Relaxed structures: Fm-3m CaF2(111) on F-43m BAs(111)B

3 cells of CaF2(111) on 4 of BAs(111)B, with [11-2] along [10-1]; the film is strained by +1.7% and +1.7% in the plane and −1.7% along its normal. The learned potential PET-MAD placed the film on the substrate, for up to three pairs of terminations. DFT then relaxed up to 6 Å on each side of the interface, with the rest of the substrate held and the rest of the film rigid, and the same atoms of each slab alone.

The interface (32 As, 32 B, 18 Ca and 36 F atoms), relaxed in r2SCAN+rVV10:
118
Lattice="6.7606 0 0 -3.3803 5.8548 0 0 0 53.76" pbc="T T F"
B 1.694 1.057 7.154
B 0.07 3.866 7.153
B 3.316 3.871 7.156
As -0.113 1.885 7.297
As 3.495 1.893 7.294
As 1.692 5.016 7.295
As -1.687 4.883 7.356
B -0.004 1.949 9.444
B 3.39 1.949 9.445
B 1.693 4.89 9.444
B -1.687 4.881 9.501
As 1.693 2.931 10.136
As -0.001 0.005 10.15
As 3.387 0.005 10.15
As -1.688 2.926 10.15
B 0 0 12.208
B 3.38 0 12.208
B -1.69 2.927 12.208
B 1.69 2.927 12.208
As 1.69 0.976 12.898
As 5.07 0.976 12.898
As 0 3.903 12.898
As 3.38 3.903 12.898
B 1.69 0.976 14.968
B 5.07 0.976 14.968
B 0 3.903 14.968
B 3.38 3.903 14.968
As 0 1.952 15.658
As 3.38 1.952 15.658
As -1.69 4.879 15.658
As 1.69 4.879 15.658
B 0 1.952 17.728
B 3.38 1.952 17.728
B -1.69 4.879 17.728
B 1.69 4.879 17.728
As 0 0 18.418
As 3.38 0 18.418
As -1.69 2.927 18.418
As 1.69 2.927 18.418
B 0 0 20.488
B 3.38 0 20.488
B -1.69 2.927 20.488
B 1.69 2.927 20.488
As 1.69 0.976 21.178
As 5.07 0.976 21.178
As 0 3.903 21.178
As 3.38 3.903 21.178
B 1.665 0.971 23.241
B 5.075 0.975 23.238
B 3.372 3.934 23.24
B -0.006 3.908 23.275
As 3.368 1.965 23.809
As -0.014 1.953 23.977
As -1.696 4.885 23.979
As 1.68 4.894 23.978
B 3.362 1.97 25.775
B -0.021 1.869 26.076
B -1.765 4.924 26.076
B 1.746 4.942 26.08
As 3.36 0.084 26.722
As 1.692 2.927 26.706
As 5.007 2.908 26.73
As -3.378 5.852 26.935
B 3.316 1.991 27.732
F 3.228 2.084 29.189
F -0.339 4.232 29.605
F 6.4 0.373 30.113
Ca 1.846 0.213 30.22
Ca 1.839 4.371 30.232
Ca 5.42 2.317 30.256
F 1.04 2.348 30.934
F 4.08 4.041 30.942
F 4.013 0.438 31.01
F 1.837 0.278 32.527
F 5.363 2.299 32.532
F 1.877 4.304 32.541
Ca 4.147 0.351 33.288
Ca 0.797 2.289 33.273
Ca 4.136 4.237 33.28
F 3.028 2.29 34.014
F -0.357 4.249 34.044
F 6.402 0.347 34.056
F 4.151 0.344 35.605
F 0.77 2.296 35.605
F 4.151 4.247 35.605
Ca 6.404 0.344 36.358
Ca 3.024 2.296 36.358
Ca -0.357 4.247 36.358
F 1.896 0.342 37.11
F 5.277 2.294 37.11
F 1.896 4.246 37.11
F 6.404 0.344 38.686
F 3.024 2.296 38.686
F -0.356 4.247 38.686
Ca 1.897 0.344 39.439
Ca 5.277 2.296 39.439
Ca 1.897 4.247 39.439
F 4.15 0.342 40.191
F 0.77 2.294 40.191
F 4.15 4.246 40.191
F 1.897 0.341 41.769
F 5.277 2.293 41.769
F 1.897 4.244 41.769
Ca 4.146 0.342 42.526
Ca 0.766 2.294 42.526
Ca 4.146 4.245 42.526
F 6.404 0.34 43.28
F 3.023 2.291 43.28
F -0.357 4.243 43.28
F 4.157 0.341 44.832
F 0.776 2.293 44.832
F 4.157 4.244 44.832
Ca 6.407 0.338 45.593
Ca 3.026 2.29 45.593
Ca -0.354 4.242 45.593
F 1.902 0.34 46.373
F 5.282 2.292 46.373
F 1.902 4.243 46.373

The strained slab of Fm-3m CaF2(111) alone (18 Ca and 36 F atoms), relaxed in r2SCAN+rVV10:
54
Lattice="6.7606 0 0 -3.3803 5.8548 0 0 0 30.24" pbc="T T F"
F 6.293 0.444 6.67
F 2.913 2.395 6.669
F -0.468 4.347 6.67
Ca 1.786 0.443 7.431
Ca 5.166 2.395 7.43
Ca 1.786 4.346 7.431
F 4.039 0.443 8.192
F 0.659 2.395 8.192
F 4.039 4.347 8.192
F 1.785 0.443 9.738
F 5.166 2.395 9.738
F 1.785 4.346 9.738
Ca 4.038 0.443 10.499
Ca 0.658 2.394 10.499
Ca 4.038 4.346 10.499
F 6.292 0.443 11.252
F 2.912 2.394 11.252
F -0.469 4.346 11.252
F 4.037 0.443 12.825
F 0.657 2.394 12.825
F 4.037 4.346 12.825
Ca 6.291 0.443 13.578
Ca 2.91 2.394 13.578
Ca -0.47 4.346 13.578
F 1.783 0.441 14.331
F 5.163 2.393 14.331
F 1.783 4.344 14.331
F 6.291 0.443 15.906
F 2.911 2.394 15.906
F -0.47 4.346 15.906
Ca 1.784 0.443 16.659
Ca 5.164 2.394 16.659
Ca 1.784 4.346 16.659
F 4.037 0.441 17.412
F 0.656 2.393 17.412
F 4.037 4.344 17.412
F 1.784 0.44 18.989
F 5.164 2.391 18.989
F 1.784 4.343 18.989
Ca 4.033 0.441 19.746
Ca 0.653 2.392 19.746
Ca 4.033 4.344 19.746
F 6.29 0.438 20.501
F 2.91 2.39 20.501
F -0.47 4.341 20.501
F 4.043 0.44 22.052
F 0.663 2.391 22.052
F 4.043 4.343 22.052
Ca 6.294 0.437 22.813
Ca 2.913 2.388 22.813
Ca -0.467 4.34 22.813
F 1.788 0.438 23.593
F 5.169 2.39 23.593
F 1.788 4.342 23.593

The interface (32 As, 32 B, 18 Ca and 36 F atoms), relaxed in r2SCAN+rVV10:
118
Lattice="6.7606 0 0 -3.3803 5.8548 0 0 0 56" pbc="T T F"
As -1.674 2.947 7.379
B 3.572 2.063 8.844
B -0.211 2.083 8.883
B -1.692 4.636 8.924
B 1.7 4.904 9.141
As 0.039 0.035 9.393
As 3.367 0.016 9.373
As 1.701 2.938 9.374
As 5.035 2.926 10.025
B 0.003 0.011 11.59
B 3.381 0.011 11.576
B 1.686 2.923 11.596
B -1.682 2.917 11.928
As 1.698 0.974 12.302
As 5.068 0.943 12.363
As 0.018 3.933 12.358
As 3.363 3.914 12.358
B 1.69 0.976 14.42
B 5.07 0.976 14.42
B 0 3.903 14.42
B 3.38 3.903 14.42
As 0 1.952 15.11
As 3.38 1.952 15.11
As -1.69 4.879 15.11
As 1.69 4.879 15.11
B 0 1.952 17.18
B 3.38 1.952 17.18
B -1.69 4.879 17.18
B 1.69 4.879 17.18
As 0 0 17.87
As 3.38 0 17.87
As -1.69 2.927 17.87
As 1.69 2.927 17.87
B 0 0 19.94
B 3.38 0 19.94
B -1.69 2.927 19.94
B 1.69 2.927 19.94
As 1.69 0.976 20.63
As 5.07 0.976 20.63
As 0 3.903 20.63
As 3.38 3.903 20.63
B 1.69 0.976 22.7
B 5.07 0.976 22.7
B 0 3.903 22.7
B 3.38 3.903 22.7
As 0 1.952 23.39
As 3.38 1.952 23.39
As -1.69 4.879 23.39
As 1.69 4.879 23.39
B 3.378 1.951 25.338
B -0.005 1.939 25.511
B -1.699 4.888 25.511
B 1.702 4.881 25.511
As 3.388 0.053 26.148
As 1.732 2.894 26.15
As 5.019 2.905 26.149
As -3.38 5.853 26.239
B 3.404 0.935 28.02
B 2.476 2.44 28.026
B 4.243 2.49 28.022
B -3.368 5.849 28.3
As 5.098 0.949 29.295
As 1.65 0.966 29.297
As 3.381 3.941 29.298
F -0.008 3.9 31.705
F 3.373 5.851 31.791
F 3.375 1.947 31.869
Ca 5.624 1.957 32.542
Ca 2.239 3.891 32.54
Ca -1.124 5.849 32.541
F 1.096 1.959 33.295
F -2.239 3.913 33.296
F 1.121 5.824 33.296
F 2.247 0.004 34.844
F 5.617 1.943 34.844
F 2.253 3.893 34.843
Ca 1.118 1.946 35.6
Ca 4.499 3.899 35.6
Ca 1.119 5.849 35.6
F -0.008 3.898 36.348
F 3.372 1.946 36.354
F 3.372 5.849 36.351
F 1.118 1.946 37.921
F 4.498 3.898 37.921
F 1.118 5.849 37.921
Ca 3.371 1.946 38.673
Ca -0.009 3.898 38.673
Ca 3.371 5.849 38.673
F 5.624 1.944 39.426
F 2.244 3.896 39.426
F -1.137 5.848 39.426
F 3.371 1.946 41.002
F -0.009 3.898 41.002
F 3.371 5.849 41.002
Ca 5.625 1.946 41.754
Ca 2.244 3.898 41.754
Ca -1.136 5.849 41.754
F 1.117 1.944 42.507
F 4.497 3.896 42.507
F 1.117 5.848 42.507
F 5.625 1.943 44.084
F 2.244 3.895 44.084
F -1.136 5.846 44.084
Ca 1.113 1.944 44.842
Ca 4.494 3.896 44.842
Ca 1.113 5.847 44.842
F 3.37 1.942 45.596
F -0.01 3.893 45.596
F 3.37 5.845 45.596
F 1.123 1.943 47.147
F 4.504 3.895 47.147
F 1.123 5.846 47.147
Ca 3.374 1.94 47.909
Ca -0.007 3.892 47.909
Ca 3.374 5.843 47.909
F 5.629 1.942 48.689
F 2.249 3.894 48.689
F -1.131 5.845 48.689
